Relaxed structures from a DFT study of an O vacancy near the interface of HfO2/SiO2 on Si0.75Ge0.25(001) strained to Si

They can include metastable forms and reference structures, such as a clean host or a free molecule. Learned potentials proposed many of the starting structures, and made any amorphous part.

A periodic cell (Ge22H4Hf33O129Si100, charge -1, net moment 1 μB), relaxed in HSE06:
288
Lattice="10.8885 0 0 0 10.8885 0 1.0626 -0.3853 38.1647" pbc="T T T"
O 2.824 2.746 0.09
O 8.291 8.124 0.136
Si 4.027 3.84 0.246
Si 9.457 9.254 0.22
Si 1.579 1.729 0.344
Si 1.975 7.048 0.305
Si 4.038 9.376 0.289
Si 7.184 6.973 0.414
Si 7.474 1.785 0.51
Si 9.106 3.548 0.507
Si 0.218 8.117 1.512
Ge 2.8 0.037 1.559
Si 8.485 0.03 1.645
Si 5.648 2.752 1.627
Si 3.04 5.49 1.644
Ge 5.555 8.164 1.634
Ge 8.272 5.373 1.745
Ge 10.926 2.733 1.77
Si 4.264 1.356 2.95
Ge 1.524 4.196 2.999
Si 9.78 6.771 2.968
Si 1.486 9.502 2.981
Ge 6.985 9.597 2.974
Si 6.882 4.073 3.144
Si 4.303 6.787 3.115
Si 9.734 1.272 3.181
Ge 8.368 8.139 4.345
Si 5.578 0.02 4.378
Ge 2.894 2.716 4.357
Si 8.311 2.693 4.428
Si 0.165 5.486 4.437
Si 2.877 8.178 4.372
Si 5.612 5.452 4.517
Si 0.219 10.82 4.475
Si 1.549 1.347 5.799
Si 6.936 1.348 5.752
Si 4.217 4.085 5.782
Si 9.697 4.075 5.778
Si 1.527 6.834 5.753
Si 7.005 6.811 5.817
Si 4.248 9.528 5.768
Si 9.696 9.501 5.775
Ge 8.31 -0.017 7.137
Ge 5.566 2.694 7.139
Si 2.924 0.022 7.158
Si 11.057 2.707 7.152
Ge 2.861 5.457 7.157
Si 8.366 5.452 7.162
Ge 11.022 8.126 7.164
Si 5.622 8.173 7.155
Si 9.695 1.352 8.52
Si 1.497 4.076 8.542
Ge 6.956 4.096 8.529
Si 4.281 6.798 8.524
Ge 1.519 9.553 8.528
Si 4.244 1.348 8.582
Si 9.671 6.779 8.59
Si 6.96 9.514 8.561
Si 5.635 0.006 9.929
Si 10.984 -0.02 9.902
Ge 8.314 2.681 9.942
Si 2.897 2.764 9.9
Si 5.585 5.444 9.924
Si 11.042 5.419 9.927
Ge 2.923 8.156 9.918
Si 8.315 8.166 9.938
Si 1.492 1.371 11.132
Si 4.267 4.089 11.343
Si 9.648 4.106 11.278
Si 1.521 6.783 11.273
Si 6.924 6.806 11.264
Si 4.304 9.539 11.272
Si 9.653 9.524 11.349
Si 6.961 1.312 11.384
Ge 2.875 0.057 12.514
Ge 10.978 2.628 12.54
Si 11.059 8.125 12.638
Si 5.618 2.707 12.745
Si 2.914 5.509 12.663
Ge 8.297 5.494 12.685
Ge 5.616 8.167 12.717
Si 8.258 -0.076 12.798
Ge 1.493 4.066 13.853
Si 1.546 9.549 13.897
Si 4.236 1.295 14.041
Si 9.7 1.271 14.063
Si 6.947 4.109 14.131
Si 4.166 6.884 14.148
Si 9.647 6.922 14.081
Ge 7.009 9.379 14.361
Si 2.571 2.465 15.177
Si 10.837 5.247 15.167
Si 0.43 0.109 15.341
Si 8.674 2.968 15.284
Si 5.845 5.817 15.342
Si 3.222 8.755 15.325
Si 5.034 10.372 15.339
Si 9.072 8.707 15.571
O 1.483 1.359 15.651
O 9.762 4.115 15.749
H 0.733 5.814 16.286
O 3.053 3.251 16.526
O 8.176 2.21 16.654
H 5.234 -0.08 16.754
O 2.509 8.657 16.84
O 5.324 5.57 16.89
O 11.299 10.366 16.876
O 8.957 8.068 17.154
Si 1.365 9.39 17.741
Si 7.908 2.745 18.145
Si 2.644 3.388 18.072
O 6.529 3.588 18.071
O 1.128 3.988 18.238
Si 5.391 4.715 18.241
O 10.123 5.939 18.208
Si 9.861 7.53 18.371
O 11.297 8.282 18.443
O 9.28 3.492 18.63
O 3.885 4.266 18.677
O 2.751 1.94 18.768
Si 10.564 4.5 18.799
O 2.103 10.25 18.912
O 7.516 1.544 19.139
O 5.972 5.596 19.477
Si 2.152 0.776 19.691
O 9.074 7.75 19.817
O 0.637 1.263 20.059
O 6.723 10.101 20.146
Si 7.588 0.576 20.409
O 10.764 4.694 20.388
O 9.18 0.278 20.613
Si 6.404 5.194 20.978
O 3.006 0.628 21.053
Si 10.453 1.039 21.213
O 7.847 4.549 21.276
Si 9.234 7.988 21.402
Hf 6.04 8.807 21.441
O 5.298 4.168 21.611
O 6.391 6.662 21.692
O 7.123 1.222 21.81
O 3.279 5.78 21.845
O 10.369 8.963 21.828
Hf 9.748 4.468 21.981
O 10.079 2.415 22.07
O 4.199 8.247 22.077
O 7.875 8.549 22.21
O 9.359 6.577 22.258
O 1.596 7.732 22.316
O 2.868 3.174 22.361
Si 3.911 4.388 22.371
O 11.107 0.294 22.5
Si 3.052 7.209 22.544
O 5.475 10.256 22.741
Hf 3.165 1.057 22.957
O 11.301 4.816 23.324
Hf 0.738 9.255 23.305
Hf 7.602 6.631 23.491
O 2.639 9.976 23.459
Hf 6.614 0.859 23.687
O 4.925 1.947 23.744
O 1.613 1.838 23.907
O 3.868 4.617 24.027
O 6.494 5.01 24.005
Hf 10.467 1.558 24.107
O 8.878 4.872 24.128
O 8.437 1.996 24.176
O 3.375 7.222 24.219
O 5.912 7.607 24.238
Hf 1.87 3.847 24.349
Hf 4.487 9.196 24.283
O 11.49 7.842 24.831
Hf 10.447 6.047 24.892
O 10.664 10.626 24.899
O 8.748 7.447 24.954
O 6.247 10.165 25.063
O 3.74 0.352 25.245
Hf 7.53 3.616 25.188
Hf 5.07 5.926 25.167
O 11.026 3.075 25.43
O 1.397 5.498 25.628
O 6.603 1.684 25.7
Hf 4.566 2.198 25.878
O 2.742 3.019 26.065
O 5.613 4.017 26.114
Hf 2.183 7.328 26.176
O 3.734 8.787 26.189
O 6.722 6.274 26.509
O 3.777 6.035 26.681
O 8.635 9.771 26.69
O 9.809 6.004 26.773
Hf 6.854 -0.236 26.92
Hf 8.324 7.583 26.949
O 1.481 0.779 27.023
O 1.305 9.128 27.041
Hf 10.553 10.435 26.951
O 8.01 3.759 27.087
Hf 3.047 10.479 27.075
O 9.952 1.461 27.214
Hf 0.958 2.716 27.322
O 4.719 0.906 27.521
O 6.523 8.834 27.73
Hf 6.532 4.919 28.069
O 1.967 6.909 28.235
O 9.997 7.936 28.19
O 7.284 1.141 28.355
O 10.409 3.916 28.369
O 2.258 3.789 28.486
Hf 8.896 2.501 28.55
O 4.926 3.685 28.642
Hf 3.398 5.471 28.659
O 8.048 6.173 28.717
Hf 9.978 5.859 28.911
O 5.235 6.401 29.016
O 2.794 9.722 29.042
O 10.643 10.33 29.032
Hf 0.852 8.511 29.142
Hf 5.614 1.882 29.37
O 0.937 1.868 29.524
O 7.314 3.461 29.579
Hf 5.779 8.339 29.554
O 5.424 10.492 29.824
O 3.745 1.511 30.061
O 11.086 6.934 30.276
O 9.287 1.871 30.438
Hf 2.37 2.971 30.364
O 2.908 5.106 30.54
O 7.39 8.21 30.535
Hf 10.908 0.483 30.746
Hf 3.628 10.371 30.691
O 9.555 4.646 30.917
O 4.427 8.485 31.062
O 0.912 9.354 31.05
O 5.865 2.494 31.412
Hf 7.943 3.235 31.567
O 1.959 0.84 31.761
O 1.074 3.682 31.825
Si 10.593 4.489 32.131
Si 7.725 8.398 32.1
O 3.519 3.382 32.223
O 7.08 4.918 32.241
Hf 11.172 7.86 32.308
O 9.891 0.088 32.437
O 2.407 7.21 32.423
O 9.182 7.834 32.354
O 7.48 9.942 32.479
Hf 2.526 5.183 32.619
Si 4.838 2.594 32.678
O 7.825 1.694 32.79
O 11.251 5.805 32.778
O 6.518 7.583 32.915
O 3.224 9.835 32.866
O 4.259 1.112 33.035
Si 8.423 0.237 33.087
O 4.74 5.948 33.098
Hf 4.064 7.947 33.13
Si 2.751 0.468 33.153
O 9.778 3.576 33.233
Si 6.387 5.933 33.249
O 5.429 3.305 34.018
O 11.183 8.708 34.099
O 1.918 0.773 34.46
O 2.452 5.189 34.575
O 8.269 0.051 34.706
O 7.189 5.831 34.66
Si 9.983 3.416 34.897
O 3.426 7.593 34.978
O 11.51 2.869 35.23
O 8.793 2.481 35.415
O 9.627 4.891 35.432
O 9.262 7.442 35.401
O 3.483 2.511 35.485
Si 5.107 2.772 35.544
Si 10.754 8.12 35.531
Si 1.952 1.938 35.599
Si 8.485 6.043 35.628
Si 2.446 6.434 35.603
Si 7.804 1.221 35.718
O 6.193 1.546 35.651
O 11.827 6.963 35.866
O 5.433 3.75 36.802
O 10.805 9.179 36.786
O 1.856 1.234 37.047
O 2.833 5.852 37.068
O 7.857 5.969 37.116
O 8.105 0.761 37.22
H 5.747 9.564 37.242
H 10.649 3.584 37.343
O 3.98 7.902 37.977

A periodic cell (Ge22H4Hf33O129Si100, charge -2), relaxed in HSE06:
288
Lattice="10.8885 0 0 0 10.8885 0 1.0626 -0.3853 38.1647" pbc="T T T"
O 2.831 2.747 0.071
O 8.299 8.125 0.118
Si 4.029 3.845 0.246
Si 9.461 9.259 0.219
Si 1.585 1.733 0.346
Si 1.98 7.056 0.308
Si 4.044 9.381 0.291
Si 7.189 6.98 0.416
Si 7.477 1.79 0.514
Si 9.109 3.553 0.507
Si 0.224 8.127 1.512
Ge 2.806 0.042 1.561
Si 8.489 0.035 1.645
Si 5.651 2.759 1.627
Si 3.044 5.496 1.643
Ge 5.563 8.173 1.637
Ge 8.279 5.381 1.745
Ge 10.933 2.743 1.769
Si 4.27 1.363 2.953
Ge 1.531 4.203 3.003
Si 9.787 6.78 2.969
Si 1.492 9.509 2.984
Ge 6.994 9.603 2.979
Si 6.888 4.081 3.143
Si 4.309 6.792 3.115
Si 9.741 1.28 3.179
Si 5.586 0.03 4.381
Ge 2.902 2.724 4.362
Si 8.318 2.701 4.428
Si 0.173 5.497 4.439
Ge 8.378 8.148 4.352
Si 2.885 8.186 4.374
Si 5.619 5.459 4.518
Si 0.226 10.829 4.476
Si 1.556 1.354 5.803
Si 6.944 1.359 5.755
Si 4.225 4.094 5.788
Si 9.704 4.086 5.779
Si 1.536 6.844 5.757
Si 7.011 6.818 5.818
Si 4.257 9.536 5.769
Si 9.706 9.512 5.782
Ge 8.319 -0.003 7.143
Ge 5.576 2.705 7.147
Si 2.934 0.032 7.16
Si 11.065 2.718 7.154
Ge 2.87 5.467 7.163
Si 8.374 5.462 7.163
Ge 11.036 8.139 7.17
Si 5.631 8.182 7.157
Si 9.702 1.369 8.526
Si 1.505 4.084 8.548
Ge 6.966 4.111 8.536
Si 4.293 6.807 8.53
Ge 1.536 9.563 8.537
Si 4.251 1.357 8.588
Si 9.681 6.79 8.591
Si 6.967 9.524 8.562
Si 5.645 0.015 9.933
Si 10.997 -0.006 9.901
Si 2.909 2.778 9.909
Si 11.05 5.431 9.928
Si 5.593 5.454 9.934
Ge 2.941 8.166 9.93
Si 8.325 8.178 9.935
Ge 8.323 2.699 9.953
Si 1.501 1.385 11.139
Si 9.653 4.131 11.293
Si 1.538 6.784 11.274
Si 6.938 6.823 11.266
Si 4.326 9.545 11.29
Si 9.665 9.539 11.342
Si 6.962 1.331 11.385
Si 4.276 4.098 11.359
Ge 2.883 0.063 12.52
Ge 10.985 2.646 12.546
Si 11.075 8.135 12.621
Si 2.947 5.544 12.68
Ge 8.284 5.505 12.705
Ge 5.626 8.156 12.738
Si 8.268 -0.054 12.783
Si 5.65 2.737 12.765
Ge 1.514 4.083 13.848
Si 1.555 9.548 13.895
Si 4.252 1.305 14.036
Si 9.693 1.298 14.063
Si 9.657 6.951 14.068
Si 6.88 4.203 14.177
Si 4.253 6.823 14.197
Ge 7.045 9.386 14.356
Si 2.563 2.453 15.169
Si 8.632 3.019 15.244
Si 10.836 5.258 15.15
Si 11.288 0.082 15.341
Si 3.247 8.717 15.289
Si 5.044 10.359 15.32
Si 6.062 6.056 15.516
Si 9.131 8.76 15.546
O 1.462 1.351 15.617
O 9.759 4.13 15.732
H 0.726 5.818 16.28
O 3.036 3.225 16.534
O 8.136 2.26 16.629
H 5.231 -0.092 16.738
O 2.539 8.64 16.823
O 5.244 5.506 16.906
O 11.349 10.381 16.905
O 9.002 8.109 17.138
Si 1.403 9.366 17.727
Si 7.888 2.746 18.131
Si 2.626 3.363 18.072
O 6.498 3.563 18.168
O 1.107 3.962 18.243
O 10.115 5.938 18.204
Si 5.345 4.695 18.251
Si 9.885 7.537 18.345
O 11.334 8.257 18.441
O 9.259 3.491 18.637
O 3.85 4.223 18.729
O 2.724 1.906 18.76
Si 10.547 4.494 18.778
O 2.137 10.198 18.934
O 7.558 1.502 19.106
O 5.921 5.593 19.496
Si 2.146 0.738 19.677
O 9.098 7.754 19.808
O 0.624 1.209 20.049
O 6.715 10.089 20.141
Si 7.582 0.565 20.392
O 10.75 4.69 20.376
O 9.162 0.247 20.657
Si 6.381 5.177 20.974
O 2.994 0.622 21.055
Si 10.45 1.014 21.211
O 7.831 4.548 21.293
Si 9.236 7.974 21.39
Hf 6.035 8.783 21.414
O 5.292 4.144 21.631
O 6.368 6.641 21.705
O 7.094 1.229 21.784
O 3.274 5.769 21.852
O 10.353 8.954 21.857
Hf 9.741 4.455 21.96
O 10.083 2.398 22.064
O 4.195 8.239 22.096
O 7.864 8.522 22.19
O 9.36 6.565 22.256
O 1.591 7.722 22.324
O 2.846 3.17 22.368
Si 3.901 4.374 22.374
O 11.121 0.286 22.504
Si 3.046 7.197 22.549
O 5.492 10.229 22.73
Hf 3.143 1.05 22.947
O 11.289 4.804 23.323
Hf 0.736 9.248 23.31
Hf 7.595 6.609 23.473
O 2.641 9.967 23.463
Hf 6.605 0.853 23.658
O 4.91 1.929 23.731
O 1.604 1.832 23.92
O 3.861 4.6 24.033
O 6.485 4.993 24.014
Hf 10.461 1.553 24.097
O 8.869 4.862 24.132
O 8.428 1.986 24.165
O 3.368 7.205 24.224
O 5.909 7.589 24.247
Hf 1.859 3.84 24.347
Hf 4.492 9.18 24.27
O 11.483 7.837 24.836
Hf 10.438 6.041 24.881
O 8.736 7.436 24.946
O 10.656 10.623 24.9
O 6.238 10.162 25.055
Hf 7.526 3.605 25.185
Hf 5.063 5.915 25.168
O 3.729 0.349 25.252
O 11.014 3.068 25.433
O 1.386 5.492 25.626
O 6.593 1.679 25.686
Hf 4.556 2.191 25.864
O 2.733 3.014 26.07
O 5.608 4.008 26.126
Hf 2.177 7.322 26.173
O 3.728 8.781 26.183
O 6.712 6.272 26.516
O 3.769 6.027 26.683
O 8.629 9.765 26.684
O 9.8 6 26.767
Hf 6.85 -0.235 26.905
Hf 8.318 7.576 26.937
Hf 10.548 10.428 26.947
O 1.474 0.772 27.028
O 1.302 9.124 27.04
O 8.005 3.753 27.087
Hf 3.045 10.474 27.068
O 9.945 1.452 27.217
Hf 0.953 2.71 27.317
O 4.713 0.91 27.52
O 6.511 8.84 27.726
Hf 6.526 4.914 28.069
O 1.96 6.905 28.235
O 9.993 7.934 28.182
O 7.277 1.14 28.348
O 10.403 3.912 28.367
Hf 8.89 2.497 28.547
O 2.249 3.788 28.487
O 4.917 3.691 28.657
Hf 3.394 5.467 28.659
O 8.045 6.167 28.717
Hf 9.975 5.857 28.901
O 5.23 6.403 29.017
O 2.792 9.716 29.041
O 10.637 10.326 29.033
Hf 0.848 8.508 29.139
Hf 5.607 1.878 29.366
O 0.931 1.865 29.526
Hf 5.773 8.342 29.548
O 7.309 3.456 29.578
O 5.419 10.496 29.828
O 3.737 1.509 30.059
O 11.079 6.932 30.272
O 9.281 1.866 30.436
Hf 2.365 2.97 30.363
O 2.9 5.105 30.541
O 7.385 8.215 30.529
Hf 10.903 0.48 30.745
Hf 3.621 10.37 30.691
O 9.551 4.64 30.915
O 0.91 9.351 31.048
O 4.424 8.486 31.06
O 5.86 2.49 31.41
Hf 7.939 3.232 31.565
O 1.955 0.835 31.761
O 1.07 3.677 31.826
Si 10.589 4.484 32.13
Si 7.721 8.398 32.094
O 3.515 3.38 32.222
O 7.077 4.916 32.237
O 9.178 7.832 32.345
Hf 11.168 7.857 32.306
O 9.887 0.086 32.437
O 2.403 7.207 32.419
O 7.477 9.94 32.479
Hf 2.521 5.179 32.62
Si 4.834 2.592 32.677
O 7.82 1.691 32.785
O 11.248 5.802 32.774
O 6.515 7.581 32.908
O 3.22 9.832 32.866
O 4.255 1.109 33.031
Si 8.419 0.236 33.088
O 4.738 5.946 33.096
Hf 4.06 7.945 33.127
Si 2.747 0.465 33.154
O 9.774 3.574 33.232
Si 6.385 5.932 33.247
O 5.428 3.303 34.014
O 11.178 8.71 34.092
O 1.915 0.772 34.46
O 2.452 5.192 34.574
O 8.264 0.053 34.705
O 7.188 5.832 34.657
Si 9.981 3.416 34.899
O 3.422 7.595 34.972
O 11.508 2.868 35.224
O 8.788 2.481 35.409
O 9.624 4.894 35.425
O 9.26 7.445 35.389
O 3.481 2.514 35.473
Si 5.105 2.773 35.544
Si 10.751 8.124 35.529
O 6.19 1.545 35.647
Si 1.951 1.937 35.6
Si 8.483 6.046 35.629
Si 2.444 6.437 35.605
Si 7.801 1.222 35.721
O 11.823 6.964 35.854
O 5.434 3.756 36.794
O 10.807 9.184 36.778
O 1.858 1.235 37.045
O 2.831 5.86 37.067
O 7.857 5.975 37.114
O 8.107 0.764 37.22
H 5.753 9.569 37.243
H 10.641 3.582 37.335
O 3.989 7.905 37.967
